Relaxed structures from a DFT study of interstitial Si in ScAl7N8 (Cm)

They can include metastable forms and reference structures, such as a clean host or a free molecule. Learned potentials proposed many of the starting structures, and made any amorphous part.

A periodic cell (Al28N32Sc4Si, charge +2), relaxed in r2SCAN:
65
Lattice="-5.0116 6.3218 5.4805 5.0116 6.3218 -5.4805 -5.0257 6.3218 -5.484" pbc="T T T"
Al 0.204 11.173 -8.157
N -0.61 9.478 -7.571
Al -2.729 9.48 -7.333
Al -2.468 12.669 -7.313
N -0.529 12.66 -7.322
Al -4.682 15.802 -5.661
Al 0.007 6.345 -5.471
N -3.045 9.482 -5.477
Sc -0.054 9.481 -5.534
N 2.023 9.482 -5.486
Al 0.006 12.617 -5.473
N -2.95 12.66 -5.484
N -2.812 15.804 -5.52
Al -5.001 9.481 -5.445
Al -2.481 7.887 -4.564
Al 2.534 7.903 -4.559
Al -2.48 11.076 -4.565
N -0.597 7.83 -4.53
N -5.616 7.964 -4.539
N -5.616 10.997 -4.539
N -0.597 11.134 -4.53
Al -2.407 14.168 -4.525
N -5.372 14.446 -4.468
N -5.39 17.154 -4.467
Si -6.216 15.793 -3.77
Al -4.97 7.926 -2.787
N -3.075 7.908 -2.768
Al 0.03 7.89 -2.774
N 1.929 7.888 -2.754
Al -4.97 11.036 -2.788
N -3.075 11.055 -2.769
Al 0.031 11.071 -2.774
N -2.972 4.749 -2.693
Al -0.049 4.795 -2.671
N 1.831 4.821 -2.65
Al -4.801 14.107 -2.676
N -2.965 14.215 -2.693
N -5.649 9.481 -2.075
Al -7.483 9.482 -1.977
N -0.634 6.381 -1.91
Al -2.474 9.482 -1.873
N -0.634 12.58 -1.91
Al -2.398 3.161 -1.787
N -0.512 3.16 -1.803
Al -2.485 6.387 -1.817
N -0.513 9.481 -1.846
Al -7.479 12.615 -1.83
N -5.539 12.624 -1.84
Al -2.484 12.575 -1.817
N -3.219 9.486 -0.17
Sc -5.27 9.485 -0.098
N -3.054 6.343 0.015
Sc -0.018 6.364 0.007
N -7.967 12.624 -0.002
N -3.054 12.624 0.013
Sc -0.021 12.594 0.009
Al -2.477 4.74 0.92
N -5.519 7.778 1.007
Al -2.949 7.98 0.952
Al -2.929 10.988 0.95
Al -7.421 11.118 0.957
N -5.526 11.186 1.007
N -3.081 4.754 2.725
Al -5.063 7.845 2.813
N -3.183 7.817 2.833

A periodic cell (Al28N32Sc4Si, charge +4), relaxed in r2SCAN:
65
Lattice="-5.0116 6.3218 5.4805 5.0116 6.3218 -5.4805 -5.0257 6.3218 -5.484" pbc="T T T"
Al 0.028 11.098 -8.243
N -0.636 9.546 -7.471
Al -2.514 9.519 -7.306
Al -2.446 12.672 -7.282
N -0.535 12.666 -7.318
Sc -3.993 16.946 -6.197
Al 0.033 6.397 -5.45
N 1.92 6.4 -5.479
Al -5 9.503 -5.462
N -3.068 9.497 -5.457
Sc -0.034 9.501 -5.512
N 2.049 9.487 -5.454
N -2.967 12.709 -5.476
Sc -5.046 12.704 -5.43
N -5.614 17.525 -4.65
N -5.563 7.84 -4.596
Al 2.517 7.925 -4.566
Al -2.521 11.115 -4.579
N -0.653 7.837 -4.49
Al -2.514 7.93 -4.531
N -5.628 10.966 -4.472
N -0.647 11.178 -4.538
Al -2.389 14.197 -4.495
N -5.78 14.313 -4.416
Al -4.923 7.846 -2.772
N 1.959 7.905 -2.751
Al -0.177 11.16 -2.828
N -3.075 4.755 -2.698
N 1.95 4.793 -2.676
N -3.062 7.891 -2.737
Al 0.016 7.908 -2.721
Al -4.948 11.111 -2.747
N -3.04 11.136 -2.737
Al -4.997 14.285 -2.73
N -3.072 14.263 -2.721
Al 0.062 4.804 -2.636
Al -7.233 9.364 -1.996
N -5.42 9.459 -2.021
N -0.622 6.372 -1.882
Al -2.618 9.511 -1.915
Al -2.452 3.187 -1.798
N -0.545 3.201 -1.792
Al -2.499 6.336 -1.789
N -0.601 9.554 -1.757
Al -7.452 12.706 -1.82
N -5.574 12.667 -1.79
Al -2.534 12.7 -1.793
N -0.558 12.653 -1.642
Al -4.999 6.32 0.002
N -3.078 6.289 0.042
N -7.531 9.532 -0.012
Sc -5.13 9.488 0.037
N -2.912 9.525 0.042
N -8.248 12.567 0.033
Si -0.079 0.113 0.058
Al -1.048 9.46 0.111
Al -2.48 4.721 0.942
N -5.454 11.242 1.047
Al -2.671 11.223 0.996
N -5.504 7.765 1.088
Al -2.664 7.805 1.054
Al -7.275 11.154 1.133
N -3.128 4.711 2.855
Al -4.987 7.929 2.863
N -3.116 7.901 2.857

A periodic cell (Al28N32Sc4Si), relaxed in r2SCAN:
65
Lattice="-5.0116 6.3218 5.4805 5.0116 6.3218 -5.4805 -5.0257 6.3218 -5.484" pbc="T T T"
Al 0.019 11.011 -8.176
N -0.66 9.435 -7.417
Al 2.54 9.43 -7.286
Al -2.526 9.46 -7.328
Al -2.451 12.637 -7.263
N -0.539 12.577 -7.286
Al -4.949 9.365 -5.489
N -3.01 9.426 -5.472
Sc -0.023 9.431 -5.464
N 2.041 9.405 -5.48
N -3.022 12.624 -5.464
N -3.039 15.795 -5.455
Al -4.971 15.853 -5.466
N 2.158 6.323 -5.349
Sc -5.1 12.63 -5.307
Al 0.355 6.403 -4.813
N -5.636 10.799 -4.612
Al -2.508 11.061 -4.556
Al -2.505 14.185 -4.552
N -5.666 14.438 -4.579
N -5.494 7.882 -4.523
Al -2.39 7.878 -4.515
Al 2.673 7.933 -4.475
N -0.641 11.148 -4.542
N -5.544 17.311 -4.466
N -0.585 4.856 -4.177
N -0.547 7.916 -4.243
Al -5.057 10.877 -2.866
Al -4.936 7.776 -2.752
Al -0.074 11.031 -2.789
Al -5.059 14.269 -2.838
N -3.091 4.702 -2.688
N 1.954 4.75 -2.677
N -3.046 7.849 -2.724
N 1.949 7.875 -2.684
N -3.14 11.038 -2.735
N -3.14 14.192 -2.72
N -5.928 12.634 -2.565
Al 0.048 4.715 -2.509
Al 0.045 7.944 -2.521
Al -7.781 12.662 -2.253
N -5.631 9.295 -2.073
N -0.63 12.64 -1.983
N -0.57 3.09 -1.779
Al -2.475 6.29 -1.804
N -0.589 6.331 -1.777
Al -7.479 9.515 -1.834
Al -2.493 9.476 -1.818
N -0.583 9.543 -1.761
Al -2.55 12.618 -1.8
Si -5.988 12.064 -0.884
N -7.737 12.614 -0.183
Sc -5.13 9.651 -0.084
Sc -9.956 12.58 -0.068
Al -5.01 6.334 0.024
N -3.045 6.311 0.038
N -3.023 9.546 -0.022
Al -2.48 4.658 0.887
N -5.654 7.854 0.91
Al -2.515 7.983 0.87
Al -7.441 11.006 1.005
Al -2.396 11.011 0.989
N -3.211 4.646 2.645
N -3.217 7.998 2.645
Al -5.093 7.928 2.665

A periodic cell (Al28N32Sc4Si, charge -2), relaxed in r2SCAN:
65
Lattice="-5.0116 6.3218 5.4805 5.0116 6.3218 -5.4805 -5.0257 6.3218 -5.484" pbc="T T T"
Al 0.07 10.983 -8.15
Al -2.417 12.624 -7.663
N -0.597 9.4 -7.383
N -0.502 12.623 -7.368
Al -2.49 9.385 -7.296
N -2.811 12.623 -5.631
Sc 0.128 9.255 -5.466
N -3.056 9.48 -5.526
N 2.205 9.54 -5.47
Al -4.953 9.552 -5.513
Sc -4.866 12.623 -5.542
Al -4.952 15.694 -5.512
N -3.055 15.768 -5.522
Al -0.61 6.301 -5.395
Sc 4.706 6.3 -5.438
Al -2.38 11.027 -4.699
Al -2.382 14.218 -4.698
N -0.502 11.061 -4.599
Al -2.712 7.925 -4.499
N -5.371 8.146 -4.455
N -5.571 11.03 -4.532
N -5.571 14.217 -4.531
N -5.373 17.099 -4.454
N -0.867 7.851 -4.395
Al 2.753 8.12 -4.365
N 2.904 6.303 -4.239
N -3.04 11.003 -2.912
N -3.04 14.243 -2.912
Al 0.077 11.03 -2.819
Al -4.966 11.07 -2.764
Al -4.965 14.175 -2.763
N 1.871 4.555 -2.673
Al -0.018 4.706 -2.748
Al -4.942 7.941 -2.669
Al -0.021 7.898 -2.748
N 1.869 8.051 -2.671
N -3.085 4.693 -2.634
N -3.086 7.911 -2.634
Al -2.362 12.622 -2.179
N -0.501 12.623 -2.079
N -0.6 6.302 -1.942
N -5.612 9.524 -1.904
Al -7.581 12.624 -1.869
N -5.681 12.622 -1.889
Al -2.41 3.096 -1.837
N -0.526 3.101 -1.845
Al -2.488 6.302 -1.825
Al -7.505 9.541 -1.813
Al -2.411 9.506 -1.838
N -0.527 9.503 -1.843
Si -3.315 12.625 -0.112
Al -4.988 6.301 -0.038
N -3.042 6.303 -0.003
N -2.811 9.387 0.009
Sc -4.887 9.664 0.014
N -8.016 12.623 -0.007
Al -2.42 4.78 0.912
Al -2.42 7.827 0.912
N -5.516 7.862 0.882
Al -7.72 11.003 0.982
Al -2.262 10.808 1.111
N -5.875 11.072 1.086
N -3.053 4.738 2.708
Al -4.934 7.893 2.662
N -3.053 7.865 2.707

A periodic cell (Al28N32Sc4Si, charge -4, atomic moments summing to 1 μB), relaxed in r2SCAN:
65
Lattice="-5.0116 6.3218 5.4805 5.0116 6.3218 -5.4805 -5.0257 6.3218 -5.484" pbc="T T T"
Al 0.061 10.967 -8.105
Al -2.427 12.608 -7.381
Al -2.505 9.381 -7.266
N -0.616 9.387 -7.342
N -0.537 12.591 -7.316
N -3.184 9.468 -5.543
N 2.286 9.556 -5.506
Sc -4.897 12.576 -5.476
N -2.838 12.62 -5.535
Al -5 15.695 -5.462
N -3.088 15.761 -5.519
Al -0.655 6.468 -5.374
N 0.987 7.297 -5.373
Sc 0.159 9.207 -5.44
Al -2.374 10.954 -4.712
Al -2.369 14.247 -4.663
Al 2.582 7.915 -4.567
N -0.501 11.053 -4.633
Al -2.872 7.914 -4.48
N -5.525 14.184 -4.47
N -5.484 8.009 -4.439
N -5.548 10.996 -4.438
N -5.414 17.105 -4.369
N -1.077 7.988 -4.292
N -2.97 10.941 -2.973
Al 0.077 10.989 -2.857
N -3.026 14.227 -2.872
Al 0.015 4.75 -2.771
Al -0.03 7.862 -2.771
Al -5.037 7.916 -2.652
N 1.921 7.878 -2.712
Al -4.958 14.146 -2.682
N 1.951 4.645 -2.619
N -3.09 4.689 -2.645
N -3.187 7.873 -2.587
Al -4.904 11.054 -2.614
Al -2.27 12.58 -2.263
N -0.417 12.617 -2.2
N -0.505 3.129 -1.887
N -0.604 6.298 -1.902
N -5.66 9.481 -1.894
Al -7.629 12.595 -1.866
N -5.755 12.629 -1.883
Al -2.39 3.099 -1.849
Al -2.5 6.294 -1.813
Al -7.511 9.459 -1.842
Al -2.397 9.466 -1.841
N -0.483 9.474 -1.833
Si -3.179 12.173 -0.236
Sc -0.467 12.54 -0.078
Al -0.066 3.167 0.015
Al -4.964 6.312 0.005
N -3.013 6.256 0.03
N -2.691 9.265 0
Sc -4.769 9.803 -0.005
N -8.06 12.621 -0.026
Al -2.374 7.771 0.941
N -5.508 7.9 0.855
Al -2.382 4.727 0.952
Al -7.704 11.035 0.956
Al -2.26 10.711 1.148
N -5.864 11.191 1.077
Al -4.921 7.918 2.617
N -3.069 4.674 2.707
N -3.052 7.88 2.704

A periodic cell (Al28N32Sc4Si, charge -3, atomic moments summing to 0.5 μB), relaxed in r2SCAN:
65
Lattice="-5.0116 6.3218 5.4805 5.0116 6.3218 -5.4805 -5.0257 6.3218 -5.484" pbc="T T T"
Al 0.078 10.964 -8.122
N -0.617 9.39 -7.364
Al -2.408 12.586 -7.352
Al -2.515 9.393 -7.286
N -0.526 12.571 -7.317
N -3.222 9.515 -5.579
N 2.263 9.514 -5.505
Sc -4.912 12.589 -5.533
N -2.849 12.598 -5.508
Al -4.958 15.684 -5.516
N -3.057 15.758 -5.507
Sc 0.108 9.214 -5.439
Al -0.717 6.484 -5.328
N 0.906 7.248 -4.849
Al -2.397 10.938 -4.671
Al -2.382 14.227 -4.657
N -0.51 11.049 -4.613
Al -2.994 7.935 -4.502
Al 2.644 7.968 -4.465
N -5.581 11.013 -4.475
N -5.547 14.197 -4.515
N -5.409 8.029 -4.438
N -1.206 8.066 -4.354
N -5.385 17.092 -4.401
Al 0.093 7.78 -2.977
N -3.012 10.93 -2.904
N -3.047 14.227 -2.869
Al 0.018 4.735 -2.789
Al 0.078 10.985 -2.837
N 1.955 4.643 -2.692
N -3.074 4.687 -2.654
Al -4.936 11.083 -2.702
Al -4.977 14.169 -2.742
Al -5.034 7.913 -2.625
N -3.196 7.857 -2.578
N 2.08 7.902 -2.614
Al -2.343 12.581 -2.204
N -0.478 12.616 -2.181
N -0.577 6.302 -1.972
Al -2.404 3.1 -1.858
N -0.522 3.116 -1.902
Al -2.349 9.409 -1.875
N -0.44 9.416 -1.884
N -5.603 9.536 -1.884
Al -7.594 12.603 -1.868
N -5.692 12.649 -1.85
Al -2.477 6.296 -1.841
Al -7.475 9.496 -1.808
Si -3.104 12.35 -0.107
Sc -0.429 12.529 -0.07
Al -0.074 3.194 -0.018
N -3.014 6.248 0.005
Al -4.957 6.285 -0.006
N -2.758 9.284 -0.021
Sc -4.826 9.72 -0.01
N -8.059 12.603 -0.037
Al -2.415 4.723 0.931
Al -2.396 7.771 0.912
N -5.512 7.878 0.852
Al -7.699 11.019 0.957
N -5.841 11.151 1.043
Al -2.223 10.706 1.083
Al -4.926 7.9 2.625
N -3.053 4.691 2.711
N -3.048 7.869 2.694

A periodic cell (Al28N32Sc4Si, charge -1, atomic moments summing to 0.4 μB), relaxed in r2SCAN:
65
Lattice="-5.0116 6.3218 5.4805 5.0116 6.3218 -5.4805 -5.0257 6.3218 -5.484" pbc="T T T"
Al 0.085 10.992 -8.1
N -0.61 9.409 -7.381
Al -2.429 12.624 -7.398
Al -2.496 9.408 -7.315
N -0.524 12.624 -7.333
Sc 0.095 9.253 -5.461
N 2.2 9.422 -5.457
Al -4.945 9.531 -5.495
N -3.054 9.481 -5.544
Sc -4.928 12.623 -5.478
N -2.856 12.624 -5.546
Al -4.946 15.716 -5.495
N -3.056 15.766 -5.546
Al -0.797 6.299 -5.355
N 2.855 6.301 -4.821
Al -2.375 11.003 -4.696
Al -2.375 14.246 -4.696
N -0.497 11.067 -4.6
Al -2.723 7.96 -4.461
N -5.596 10.983 -4.524
N -5.597 14.263 -4.524
Al 2.831 8.041 -4.353
N -5.303 8.093 -4.418
N -5.302 17.154 -4.418
N -0.874 7.879 -4.349
N -3.031 10.948 -2.942
N -3.031 14.301 -2.942
Al 0.053 11.029 -2.811
Al -4.967 11.055 -2.761
Al -4.968 14.192 -2.761
Al 0.015 4.723 -2.73
N 1.945 4.662 -2.691
Al 0.017 7.879 -2.731
N 1.946 7.941 -2.692
N -3.076 4.701 -2.586
Al -4.925 7.933 -2.621
N -3.074 7.903 -2.589
Al -2.427 12.625 -2.277
N -0.562 12.623 -2.058
N -0.567 6.302 -1.911
N -5.62 9.516 -1.9
Al -7.569 12.623 -1.928
N -5.709 12.623 -1.946
Al -2.392 3.101 -1.834
N -0.5 3.112 -1.828
Al -2.455 6.302 -1.804
Al -7.506 9.516 -1.835
Al -2.39 9.503 -1.834
N -0.499 9.491 -1.829
Si -3.566 12.62 -0.354
Al -4.954 6.303 -0.014
N -3.018 6.301 0.015
N -2.81 9.502 0.024
Sc -4.915 9.675 0.021
N -7.907 12.623 -0.01
Sc -0.146 12.624 0.007
Al -2.439 4.727 0.912
N -5.509 7.86 0.881
Al -2.439 7.875 0.913
Al -7.74 10.963 1.021
Al -2.18 10.883 1.128
N -5.892 11.042 1.135
N -3.082 4.714 2.702
Al -4.959 7.896 2.67
N -3.082 7.888 2.703

A periodic cell (Al28N32Sc4Si, charge +1, atomic moments summing to 0.5 μB), relaxed in r2SCAN:
65
Lattice="-5.0116 6.3218 5.4805 5.0116 6.3218 -5.4805 -5.0257 6.3218 -5.484" pbc="T T T"
Al 0.07 11.111 -8.197
N -0.762 9.463 -7.622
N -0.55 12.643 -7.357
Al -2.748 9.457 -7.308
Al -2.472 12.645 -7.347
Al -4.639 15.84 -5.662
Sc -0.024 9.388 -5.597
N -2.773 15.876 -5.553
N -3.016 6.313 -5.469
N 2.011 6.323 -5.473
Al 0.044 6.41 -5.495
Al -5.015 9.504 -5.45
N -3.067 9.49 -5.458
N 2.072 9.528 -5.459
N -2.926 12.642 -5.521
Al -0.024 12.605 -5.492
Sc -5.024 12.714 -5.444
Al 2.54 7.934 -4.572
Al -2.459 11.072 -4.572
N -0.586 11.115 -4.552
N -0.637 7.832 -4.481
Al -2.507 7.892 -4.549
N -5.61 7.974 -4.547
N -5.612 11.019 -4.534
Al -2.476 14.2 -4.547
N -5.651 17.078 -4.501
N -4.881 14.466 -4.377
Si -6.166 15.464 -3.832
Al -4.973 7.916 -2.788
Al 0.011 7.882 -2.756
N 1.922 7.884 -2.76
Al -4.972 11.039 -2.789
Al 0.034 11.045 -2.801
N -3.068 11.054 -2.775
N -3.076 4.732 -2.714
Al -0.004 4.806 -2.715
N 1.89 4.765 -2.737
N -3.085 7.907 -2.745
N -2.785 14.203 -2.674
Al -4.648 14.136 -2.422
N -5.64 9.469 -2.087
Al -7.47 9.49 -1.998
N -0.634 6.358 -1.891
N -0.608 12.53 -1.896
N -5.576 12.578 -1.854
Al -2.394 3.185 -1.769
N -0.514 3.213 -1.807
Al -2.507 6.365 -1.813
Al -2.489 9.482 -1.849
N -0.516 9.468 -1.822
Al -7.516 12.629 -1.828
Al -2.443 12.555 -1.819
N -3.251 9.564 -0.155
Sc -5.295 9.568 -0.095
N -3.075 6.367 0.016
Sc -0.063 12.574 0.028
Al -2.476 4.779 0.929
Al -2.697 11.022 0.888
N -5.493 7.811 0.969
Al -3.121 8.014 0.989
Al -7.42 11.162 0.968
N -5.57 11.263 1.007
N -3.089 4.754 2.722
Al -5.171 7.849 2.829
N -3.297 7.825 2.893

A periodic cell (Al28N32Sc4Si, charge +3, atomic moments summing to 0.7 μB), relaxed in r2SCAN:
65
Lattice="-5.0116 6.3218 5.4805 5.0116 6.3218 -5.4805 -5.0257 6.3218 -5.484" pbc="T T T"
Al 0.022 11.108 -8.243
N -0.632 9.546 -7.47
Al -2.514 9.516 -7.308
Al -2.449 12.682 -7.283
N -0.539 12.676 -7.313
Sc -4.042 16.887 -6.106
Al 0.036 6.392 -5.456
N 1.92 6.401 -5.482
Al -4.999 9.509 -5.464
N -3.065 9.507 -5.458
Sc -0.041 9.505 -5.507
N 2.044 9.488 -5.463
N -2.961 12.718 -5.473
N -3.237 6.274 -5.427
Sc -5.046 12.709 -5.436
N -5.566 7.859 -4.601
Al 2.518 7.928 -4.568
Al -2.515 11.123 -4.569
N -5.659 17.579 -4.605
N -0.657 7.831 -4.506
Al -2.522 7.924 -4.54
N -5.628 10.971 -4.484
N -0.646 11.187 -4.535
Al -2.379 14.215 -4.499
N -5.817 14.259 -4.387
Al -4.931 7.858 -2.774
N 1.954 7.912 -2.75
Al -0.119 11.131 -2.829
N -3.077 4.758 -2.706
N 1.951 4.795 -2.671
N -3.072 7.893 -2.742
Al 0.003 7.919 -2.734
Al -4.96 11.11 -2.749
N -3.06 11.142 -2.739
Al -5.009 14.27 -2.721
N -3.073 14.26 -2.722
Al 0.065 4.805 -2.642
Al -7.257 9.396 -1.985
N -5.435 9.463 -2.031
N -0.626 6.373 -1.891
Al -2.594 9.514 -1.927
Al -2.458 3.189 -1.803
N -0.549 3.201 -1.795
Al -2.505 6.341 -1.794
N -0.643 9.54 -1.842
Al -7.483 12.671 -1.807
N -5.59 12.655 -1.782
Al -2.522 12.691 -1.795
N -0.549 12.643 -1.637
Al -5 6.324 0.005
N -3.086 6.287 0.032
N -7.45 9.54 -0.001
Sc -5.122 9.493 0.027
N -2.871 9.521 0.039
Si -0.07 0.111 0.076
Al -0.967 9.423 0.104
Al -2.486 4.723 0.947
N -5.445 11.246 1.05
Al -2.643 11.217 0.992
N -5.488 7.768 1.092
Al -2.674 7.805 1.058
Al -7.267 11.161 1.119
N -3.127 4.708 2.822
Al -4.986 7.919 2.87
N -3.12 7.896 2.87

A periodic cell (Al28N32Sc4Si, charge +2), relaxed in r2SCAN:
65
Lattice="-5.0116 6.3218 5.4805 5.0116 6.3218 -5.4805 -5.0257 6.3218 -5.484" pbc="T T T"
Al -0.004 11.027 -8.183
N -0.643 9.457 -7.403
Al -2.515 9.44 -7.298
Al -2.406 12.614 -7.259
N -0.53 12.614 -7.272
N -3.078 9.442 -5.458
Sc -0.015 9.45 -5.483
N 2.084 9.486 -5.504
N -3.008 12.627 -5.481
Al -4.999 15.793 -5.452
N -3.055 15.797 -5.47
Al -2.495 11.044 -4.555
Al -2.489 14.204 -4.562
Al -3.12 7.801 -4.478
Al 2.551 7.937 -4.533
N -5.517 8.009 -4.479
N -5.616 10.996 -4.526
N -0.606 11.124 -4.526
N -5.62 14.295 -4.529
N -5.579 17.237 -4.457
N 0.022 7.679 -4.447
Si -1.172 6.603 -3.823
Al -4.985 11.07 -2.773
N -3.089 11.057 -2.751
Al 0.045 11.096 -2.778
Al -4.999 14.251 -2.771
N -3.095 14.252 -2.754
N -3.112 4.737 -2.72
Al 0.103 4.696 -2.699
N 1.957 4.75 -2.71
N 2.142 7.918 -2.643
Al -5.147 7.963 -2.632
N -3.283 8.002 -2.579
Al 0.313 8.053 -2.62
N -0.653 6.404 -2.107
N -0.621 12.66 -2.073
Al -2.452 12.649 -1.985
Al -2.461 3.166 -1.851
N -0.538 3.17 -1.859
N -5.649 9.585 -1.882
Al -7.508 12.648 -1.855
Al -2.714 6.372 -1.822
Al -2.484 9.51 -1.813
N -0.521 9.51 -1.823
Al -7.485 9.57 -1.806
N -5.538 12.662 -1.841
N -8.257 12.578 -0.15
Al -4.645 12.617 -0.199
Sc -0.061 6.325 -0.059
N -2.782 12.596 -0.058
Sc -0.268 12.593 -0.086
Al -0.013 3.191 -0.003
Al -4.996 6.315 0.043
N -3.039 6.322 0.025
N -2.985 9.505 0.02
Sc -5.061 9.552 0.033
Al -2.471 4.729 0.924
N -5.612 7.84 0.94
Al -2.482 7.922 0.931
Al -7.74 11.098 0.893
Al -2.406 10.992 0.975
N -5.635 11.357 0.997
N -3.07 4.749 2.715
Al -4.964 7.892 2.699
N -3.07 7.901 2.728

A periodic cell (Al28N32Sc4Si, charge +1, atomic moments summing to 0.4 μB), relaxed in r2SCAN:
65
Lattice="-5.0116 6.3218 5.4805 5.0116 6.3218 -5.4805 -5.0257 6.3218 -5.484" pbc="T T T"
Al 0.052 11.012 -8.244
N -0.59 9.444 -7.533
Al -2.42 9.475 -7.466
Al -2.48 12.62 -7.304
N -0.508 12.592 -7.279
Al -2.692 15.743 -7.348
Al -4.581 9.565 -5.692
N 1.798 9.48 -5.586
N -2.724 9.582 -5.578
Sc -0.266 9.48 -5.517
N -2.971 12.625 -5.462
N -3.032 15.785 -5.472
Sc 4.873 6.457 -5.391
Sc -5.049 12.568 -5.43
Al -4.987 15.811 -5.437
N -0.62 7.757 -4.468
Al -2.6 7.885 -4.507
Al 2.091 7.888 -4.508
N -5.607 10.74 -4.496
Al -2.388 11.135 -4.509
Al -2.475 14.199 -4.548
N -5.611 14.285 -4.53
N -5.623 17.32 -4.513
N -4.649 8.227 -4.375
N -0.539 11.191 -4.42
Si -6.089 9.081 -3.872
Al 0.041 4.719 -2.773
N 1.942 4.737 -2.751
Al -4.97 14.208 -2.771
N -3.065 4.702 -2.739
Al -0.14 7.827 -2.658
N -3.061 11.02 -2.716
Al -4.922 11.072 -2.705
Al 0.012 11.099 -2.658
N -3.074 14.201 -2.749
N 1.731 7.798 -2.612
Al -4.64 7.737 -2.538
N -2.818 7.843 -2.545
N -5.646 9.354 -2.105
N -0.594 6.194 -1.859
N -5.578 12.605 -1.863
N -0.647 12.668 -1.883
Al -2.481 3.123 -1.821
N -0.503 3.13 -1.826
Al -2.431 6.19 -1.763
N -0.514 9.501 -1.777
Al -7.51 12.631 -1.812
Al -2.524 12.648 -1.823
Al -2.384 9.49 -1.749
Sc -5.087 9.464 -0.047
N -3.004 9.466 0.024
N -8.019 12.621 -0.006
Al -5.087 12.603 0.013
N -3.153 12.586 -0.02
Al -4.957 6.298 0.062
N -3.012 6.264 0.057
Al -2.474 7.889 0.934
Al -7.521 11.071 0.924
Al -2.497 11.052 0.927
Al -2.664 4.622 0.954
N -5.595 7.806 0.971
N -5.639 11.107 0.972
Al -4.983 7.862 2.736
N -3.078 7.873 2.742
N -3.112 4.755 2.796

A periodic cell (Al28N32Sc4Si, charge +1, atomic moments summing to 0.4 μB), relaxed in r2SCAN:
65
Lattice="-5.0116 6.3218 5.4805 5.0116 6.3218 -5.4805 -5.0257 6.3218 -5.484" pbc="T T T"
Al -0.007 11.007 -8.155
N -0.668 9.439 -7.379
Al -2.545 9.46 -7.318
N -0.534 12.604 -7.273
Al -2.404 12.616 -7.246
N -3.172 9.522 -5.514
N 1.998 9.483 -5.499
N -3.023 12.642 -5.472
Sc -0.162 9.33 -5.406
Al -4.976 15.81 -5.435
N -3.032 15.844 -5.44
Al -2.513 11.055 -4.57
Al -2.494 14.219 -4.562
Al -2.947 7.895 -4.525
Al 2.405 7.899 -4.519
N -5.646 8.027 -4.485
N -5.658 11 -4.525
N -0.615 11.111 -4.525
N -5.616 14.301 -4.527
N 0.358 7.56 -4.388
N -5.573 17.237 -4.436
Si -1.083 6.711 -3.885
N -3.092 11.048 -2.77
Al -4.992 11.067 -2.788
Al 0.045 11.095 -2.774
Al -5.004 14.246 -2.762
N -3.1 14.236 -2.754
N -3.132 4.71 -2.701
Al 0.082 4.715 -2.716
N 1.944 4.765 -2.731
Al -5.171 7.956 -2.675
N 2.191 7.942 -2.558
N -3.299 7.988 -2.628
Al 0.367 8.046 -2.55
N -0.642 6.432 -2.115
N -0.598 12.663 -2.066
Al -2.427 12.632 -2.002
N -0.574 3.181 -1.875
Al -2.698 6.364 -1.881
N -5.624 9.59 -1.876
Al -2.505 3.156 -1.825
Al -2.486 9.488 -1.837
N -0.51 9.513 -1.811
Al -7.461 9.597 -1.779
Al -7.513 12.663 -1.838
N -5.536 12.657 -1.842
Al -4.588 12.541 -0.224
Sc -0.079 6.321 -0.059
N -2.73 12.527 -0.113
N -8.246 12.625 -0.122
Al -0.079 3.182 -0.001
Al -4.99 6.297 0.031
N -3.034 6.321 -0.004
Sc -5.058 9.539 0.041
N -2.979 9.484 0.003
Sc -0.271 12.626 -0.05
Al -2.514 4.711 0.912
N -5.618 7.821 0.938
Al -2.483 7.91 0.919
Al -7.692 11.164 0.938
Al -2.394 10.973 0.958
N -5.616 11.369 0.972
N -3.072 4.761 2.728
Al -4.976 7.9 2.696
N -3.08 7.907 2.718
